Relaxed surfaces of ZrGeNi (F-43m)

Miller indices refer to the conventional cell with roughly a = 5.8 Å. A slab's termination, or an adsorbate's site, needn't be the most stable one. Unless it was free, the lattice is the bulk crystal's, which may come from another functional.

A (111) slab (5 Ge, 5 Ni and 5 Zr atoms), relaxed in r2SCAN+rVV10 with the first 7 atoms held:
15
Lattice="4.1296 0 0 -2.0648 3.5763 0 0 0 30.1731" pbc="T T F"
Ni 0 0 11.715
Zr 0 2.384 12.558
Ge 0 0 14.244
Ni 0 2.384 15.087
Zr 2.065 1.192 15.93
Ge 0 2.384 17.615
Ni 2.065 1.192 18.458
Ge 0 2.384 7.774
Ni 2.065 1.192 8.316
Zr 0 0 9.172
Ge 2.065 1.192 10.883
Zr 0 0 19.307
Ge 2.065 1.192 20.996
Ni 0 0 21.869
Zr 0 2.384 22.619

A (100) slab (10 Ge, 10 Ni and 10 Zr atoms), relaxed in r2SCAN+rVV10:
30
Lattice="5.8401 0 0 0 5.8401 0 0 0 29.6003" pbc="T T F"
Ni 1.46 4.38 7.762
Ge 0.007 2.927 8.928
Ge 2.913 5.834 8.928
Zr 5.75 0.089 8.983
Zr 3.01 2.831 8.983
Ni 1.46 1.46 10.445
Ni 4.38 4.38 10.446
Ge 5.835 0.005 11.875
Zr 0.002 2.922 11.883
Ge 2.925 2.915 11.875
Zr 2.918 5.838 11.883
Ni 4.38 1.46 13.338
Ni 1.46 4.38 13.336
Zr 0.003 0 14.8
Ge 2.922 0 14.8
Zr 2.917 2.92 14.8
Ge 5.838 2.92 14.8
Ni 1.46 1.46 16.264
Ni 4.38 4.38 16.263
Zr 2.918 0.002 17.717
Zr 0.002 2.918 17.717
Ge 2.925 2.925 17.725
Ge 5.835 5.835 17.725
Ni 4.38 1.46 19.154
Ni 1.46 4.38 19.155
Zr 3.01 3.009 20.617
Zr 5.75 5.751 20.617
Ge 2.913 0.007 20.672
Ge 0.007 2.914 20.672
Ni 1.46 1.46 21.839

A (110) slab (8 Ge, 8 Ni and 8 Zr atoms), relaxed in r2SCAN+rVV10:
24
Lattice="4.1296 0 0 0 5.8401 0 0 0 29.4536" pbc="T T F"
Zr 0 5.759 7.493
Ni 2.065 1.433 7.608
Ge 0 2.772 7.557
Ge 2.065 0.011 9.54
Zr 2.065 2.947 9.577
Ni 0 4.435 9.553
Zr 0 0.033 11.622
Ni 2.065 1.478 11.634
Ge 0 2.949 11.638
Ge 2.065 0.026 13.694
Zr 2.065 2.947 13.698
Ni 0 4.41 13.693
Zr 0 0.027 15.756
Ni 2.065 1.49 15.761
Ge 0 2.946 15.76
Ge 2.065 0.029 17.816
Zr 2.065 2.953 17.831
Ni 0 4.398 17.82
Zr 0 0.027 19.877
Ni 2.065 1.515 19.901
Ge 0 2.931 19.913
Ni 0 4.353 21.846
Ge 2.065 5.692 21.896
Zr 2.065 2.838 21.96

A (331) slab (10 Ge, 10 Ni and 10 Zr atoms), relaxed in r2SCAN+rVV10 with the first 12 atoms held:
30
Lattice="4.1296 0 0 2.0648 9.0003 0 0 0 27.7283" pbc="T T F"
Ge 4.13 3.79 11.519
Ni 2.065 2.368 11.854
Zr 4.13 0.947 12.189
Ge 2.065 7.105 12.859
Ni 4.13 5.684 13.194
Zr 2.065 4.263 13.529
Ge 2.065 1.421 14.199
Ni 0 0 14.534
Zr 4.13 7.579 14.869
Ge 4.13 4.737 15.539
Ni 2.065 3.316 15.874
Zr 4.13 1.895 16.209
Ge 4.13 2.547 7.767
Ni 2.065 1.355 7.981
Zr 2.065 8.809 8.212
Ge 2.065 6.07 8.879
Ni 4.13 4.732 9.102
Zr 2.065 3.329 9.494
Ge 2.065 0.436 10.186
Ni 2.065 8.05 10.525
Zr 4.13 6.611 10.834
Ge 2.065 8.073 16.913
Ni 4.13 6.675 17.22
Zr 2.065 5.221 17.512
Ge 2.065 2.317 18.228
Ni 4.13 0.925 18.589
Zr 4.13 8.453 18.961
Ge 4.13 5.554 19.522
Ni 2.065 4.211 19.767
Zr 4.13 2.831 20.15

A (311) slab (9 Ge, 9 Ni and 9 Zr atoms), relaxed in r2SCAN+rVV10 with the first 12 atoms held:
27
Lattice="4.1296 0 0 -2.0648 6.8482 0 0 0 30.4076" pbc="T T F"
Zr 2.065 0.623 12.342
Ni 0 4.98 12.783
Ge 0 2.49 13.223
Zr 2.065 4.358 14.103
Ni 2.065 1.868 14.543
Ge 0 6.226 14.984
Zr 0 1.245 15.864
Ni 2.065 5.603 16.304
Ge 2.065 3.113 16.745
Zr 0 4.98 17.625
Ni 0 2.49 18.065
Ge 0 0 18.505
Ni 2.065 0.6 7.664
Ge 0 5.113 8.089
Zr 0 0.044 8.863
Ni 2.065 4.407 9.202
Ge 2.065 1.941 9.686
Zr 0 3.727 10.569
Ni 0 1.241 11.05
Ge 2.065 5.598 11.461
Zr 2.065 1.885 19.357
Ni 0 6.222 19.818
Ge 0 3.789 20.269
Zr 2.065 5.706 21.236
Ni 2.065 3.176 21.566
Ge 2.065 0.65 21.99
Zr 0 2.335 22.656

A (210) slab (20 Ge, 20 Ni and 20 Zr atoms), relaxed in r2SCAN+rVV10:
60
Lattice="5.8401 0 0 0 13.0589 0 0 0 28.0589" pbc="T T F"
Ni 4.401 1.898 7.658
Ge 2.973 13.049 8.12
Zr 0.078 0.041 8.213
Ge 5.803 6.55 8.187
Zr 2.792 6.747 8.278
Ni 1.438 4.639 8.87
Ni 4.407 11.127 8.869
Ge 0.035 2.66 9.413
Zr 0.1 9.052 9.421
Zr 2.914 2.589 9.492
Ge 2.989 9.19 9.46
Ni 1.435 0.646 10.142
Ni 4.344 7.186 10.161
Ge 2.923 5.227 10.74
Ge 0.026 11.714 10.732
Zr 2.939 11.746 10.749
Zr 5.837 5.215 10.766
Ni 4.356 3.265 11.419
Ni 1.446 9.793 11.414
Ge 2.905 1.303 12.08
Zr 5.817 1.308 12.067
Zr 2.896 7.84 12.095
Ge 5.823 7.841 12.069
Ni 1.45 5.878 12.722
Ni 4.379 12.403 12.717
Zr 2.905 3.919 13.376
Ge 5.829 3.918 13.373
Zr 5.836 10.449 13.375
Ge 2.916 10.452 13.379
Ni 1.451 1.953 14.022
Ni 4.371 8.494 14.037
Ge 2.909 6.529 14.686
Zr 5.825 6.528 14.683
Zr 2.916 13.057 14.684
Ge 5.836 13.054 14.68
Ni 4.37 4.569 15.337
Ni 1.459 11.103 15.342
Ge 2.903 2.607 15.99
Zr 5.816 2.607 15.964
Zr 2.897 9.139 15.992
Ge 5.825 9.144 15.979
Ni 4.366 0.654 16.645
Ni 1.436 7.182 16.64
Ge 0.003 5.22 17.318
Zr 2.917 5.232 17.293
Zr 0.019 11.76 17.31
Ge 2.946 11.792 17.326
Ni 1.424 3.262 17.898
Ni 4.355 9.801 17.917
Ge 0.069 1.257 18.599
Zr 3.02 1.395 18.638
Ge 2.955 7.787 18.646
Zr 5.834 7.859 18.567
Ni 4.358 5.808 19.189
Ni 1.486 12.379 19.19
Zr 5.712 3.7 19.781
Zr 2.999 10.406 19.846
Ge 2.883 3.897 19.872
Ge 0.053 10.457 19.939
Ni 1.481 8.549 20.401

A (211) slab (10 Ge, 10 Ni and 10 Zr atoms), relaxed in r2SCAN+rVV10 with the first 9 atoms held:
30
Lattice="4.1296 0 0 0 10.1154 0 0 0 26.9211" pbc="T T F"
Ni 0 0.843 12.268
Zr 0 3.372 12.268
Ge 0 8.43 12.268
Zr 2.065 0 13.461
Ge 2.065 5.058 13.461
Ni 2.065 7.587 13.461
Ge 0 1.686 14.653
Ni 0 4.215 14.653
Zr 0 6.744 14.653
Ge 0 1.905 7.849
Ni 2.065 0.998 8.72
Zr 2.065 3.571 8.652
Ge 2.065 8.579 8.945
Ni 0 7.629 9.818
Zr 0 0.027 9.885
Ge 0 5.098 9.902
Ge 2.065 1.729 11.069
Ni 2.065 4.196 11.077
Zr 2.065 6.719 11.064
Ni 2.065 0.843 15.846
Zr 2.065 3.372 15.846
Ge 2.065 8.437 15.847
Zr 0 0.018 17.036
Ge 0 5.106 17.024
Ni 0 7.596 17.058
Ni 2.065 4.306 18.225
Zr 2.065 6.812 18.206
Ge 2.065 1.694 18.297
Ni 0 1.016 19.309
Zr 0 3.441 19.289
